Relaxed surfaces of BiBHf7Si7O32 (Pmm2)

Miller indices refer to the conventional cell with roughly a = 6.6 Å, b = 13.1 Å, c = 5.9 Å. A slab's termination, or an adsorbate's site, needn't be the most stable one. Unless it was free, the lattice is the bulk crystal's, which may come from another functional.

A (010) slab (1 B, 1 Bi, 7 Hf, 32 O and 7 Si atoms), relaxed in r2SCAN+rVV10 with the first 20 atoms held:
48
Lattice="5.9277 0 0 0 6.5605 0 0 0 27.2743" pbc="T T F"
Si 1.466 0 12.012
Hf 4.39 0 11.951
O 2.528 1.216 11.991
O 4.848 2.067 11.989
Hf 2.96 3.28 12.005
Si 5.923 3.28 11.986
O 4.848 4.494 11.989
O 2.528 5.344 11.991
O 0.391 0 13.21
O 1.053 3.28 13.211
O 4.008 0 14.056
O 3.36 3.28 14.064
Si 2.946 0 15.279
Hf 5.9 0 15.279
O 1.874 1.214 15.279
O 5.494 2.066 15.279
Hf 1.46 3.28 15.279
Si 4.428 3.28 15.279
O 5.494 4.494 15.279
O 1.874 5.346 15.279
O 3.239 3.28 7.493
O 3.992 0 7.641
O 5.631 2.146 8.518
O 5.631 4.414 8.518
Si 4.424 3.28 8.562
B 2.987 0 8.744
Bi 5.873 0 8.723
O 1.97 1.145 8.696
O 1.97 5.416 8.696
Hf 1.628 3.28 8.759
O 3.905 0 9.933
O 3.487 3.28 9.921
O 0.35 0 10.809
O 1.096 3.28 10.779
O 4.032 0 16.491
O 3.339 3.28 16.489
O 0.442 0 17.34
O 0.996 3.28 17.34
Hf 4.482 0 18.519
Hf 2.888 3.28 18.516
Si 1.419 0 18.685
O 2.565 1.182 18.687
O 4.804 2.098 18.69
Si 0.022 3.28 18.687
O 4.804 4.463 18.69
O 2.565 5.378 18.687
O 0.217 0 19.747
O 1.226 3.28 19.747

A (120) slab (3 B, 3 Bi, 21 Hf, 96 O and 21 Si atoms), relaxed in r2SCAN+rVV10 with the first 48 atoms held:
144
Lattice="5.9277 0 0 0 18.5573 0 0 0 28.3287" pbc="T T F"
O 5.494 1.46 12.146
O 3.36 3.177 12.145
O 2.528 6.103 12.139
O 3.425 12.458 12.143
O 2.528 15.371 12.15
O 0.391 17.092 12.148
O 0.352 7.789 12.173
O 5.608 10.768 12.176
Hf 1.46 2.318 13.004
Si 4.428 2.318 13.004
Si 1.466 6.948 13.014
Hf 4.39 6.991 12.971
Hf 1.587 11.597 13.004
Si 4.479 11.597 13.004
Si 1.466 16.245 12.995
Hf 4.39 16.202 13.038
O 5.608 12.425 13.833
O 0.352 15.404 13.836
O 3.36 1.459 13.863
O 5.494 3.176 13.863
O 0.391 6.101 13.861
O 2.528 7.822 13.859
O 3.425 10.735 13.866
O 2.528 17.09 13.87
O 1.053 0.855 14.467
O 1.874 3.779 14.465
O 4.008 5.502 14.459
O 4.848 8.425 14.459
O 1.089 10.135 14.466
O 2.002 13.102 14.51
O 3.962 14.726 14.514
O 4.848 17.69 14.473
Hf 2.96 0.002 15.32
Si 2.946 4.637 15.324
Hf 5.9 4.637 15.324
Hf 2.96 9.272 15.329
Si 5.923 9.285 15.315
Bi 0.034 13.916 15.324
B 2.981 13.916 15.324
Si 5.923 18.546 15.333
O 3.962 13.105 16.134
O 2.002 14.73 16.138
O 4.848 0.849 16.189
O 4.008 3.772 16.189
O 1.874 5.496 16.183
O 1.053 8.419 16.181
O 4.848 10.142 16.175
O 1.089 17.696 16.183
O 2.778 1.692 7.424
O 0.175 2.927 7.415
O 5.849 6.379 7.446
O 3.254 7.63 7.426
O 2.69 10.938 7.417
O 0.092 12.186 7.441
O 5.726 15.617 7.409
O 3.12 16.849 7.414
Si 1.477 2.314 8.201
Si 4.522 6.961 8.196
Si 1.419 11.603 8.186
Si 4.424 16.233 8.192
Hf 4.444 2.313 8.459
Hf 1.619 7.037 8.521
Hf 4.323 11.525 8.516
Hf 1.456 16.233 8.452
O 3.521 6.012 9.149
O 5.569 7.914 9.131
O 0.376 10.645 9.119
O 2.413 12.548 9.147
O 3.444 15.266 9.149
O 5.406 17.197 9.149
O 0.49 1.354 9.16
O 2.463 3.284 9.152
O 4.864 3.767 9.841
O 1.048 14.788 9.845
O 4.019 0.875 9.86
O 1.104 5.538 9.861
O 2.028 8.443 9.919
O 3.922 10.127 9.917
O 4.826 13.018 9.863
O 1.872 17.667 9.855
Hf 2.968 4.633 10.67
Si 0.008 4.658 10.687
Bi 0.023 9.285 10.695
B 2.978 9.288 10.739
Hf 2.953 13.92 10.665
Si 5.912 13.898 10.699
Si 2.946 18.546 10.704
Hf 5.905 18.548 10.676
O 1.057 3.784 11.544
O 4.853 5.506 11.535
O 3.959 8.488 11.525
O 1.997 10.086 11.528
O 1.081 13.055 11.541
O 4.848 14.766 11.549
O 1.879 0.85 11.552
O 4.007 17.683 11.557
O 3.416 17.074 16.75
O 2.535 1.463 16.77
O 0.401 3.178 16.799
O 5.491 6.098 16.788
O 3.361 7.811 16.789
O 2.528 10.75 16.779
O 0.355 12.433 16.809
O 5.593 15.385 16.815
Si 1.48 2.318 17.632
Si 4.423 6.949 17.642
Si 1.472 11.6 17.641
Hf 4.396 11.642 17.62
Hf 1.546 16.239 17.629
Si 4.469 16.238 17.629
Hf 4.439 2.277 17.677
Hf 1.458 6.95 17.664
O 0.406 1.468 18.503
O 2.57 3.152 18.504
O 3.353 6.061 18.486
O 5.494 7.832 18.489
O 0.385 10.735 18.474
O 2.529 12.505 18.474
O 3.389 15.393 18.499
O 5.567 17.062 18.471
O 4.015 0.695 19.017
O 1.985 17.818 19.014
O 4.914 3.632 19.221
O 0.96 5.57 19.17
O 1.959 8.32 19.171
O 3.917 10.265 19.158
O 4.932 12.992 19.175
O 1.032 14.91 19.202
B 2.912 0.132 19.695
Hf 2.954 4.614 19.888
Hf 5.894 9.295 19.865
Hf 2.96 13.935 19.881
Bi 0.088 18.538 20
Si 5.909 4.621 20.142
Si 2.935 9.301 20.116
Si 0.006 13.948 20.126
O 2.209 1.038 20.661
O 1.281 4.005 20.928
O 4.612 5.259 20.917
O 4.234 8.689 20.908
O 1.632 9.919 20.896
O 1.294 13.306 20.917
O 4.64 14.599 20.902
O 3.05 18.418 21.118
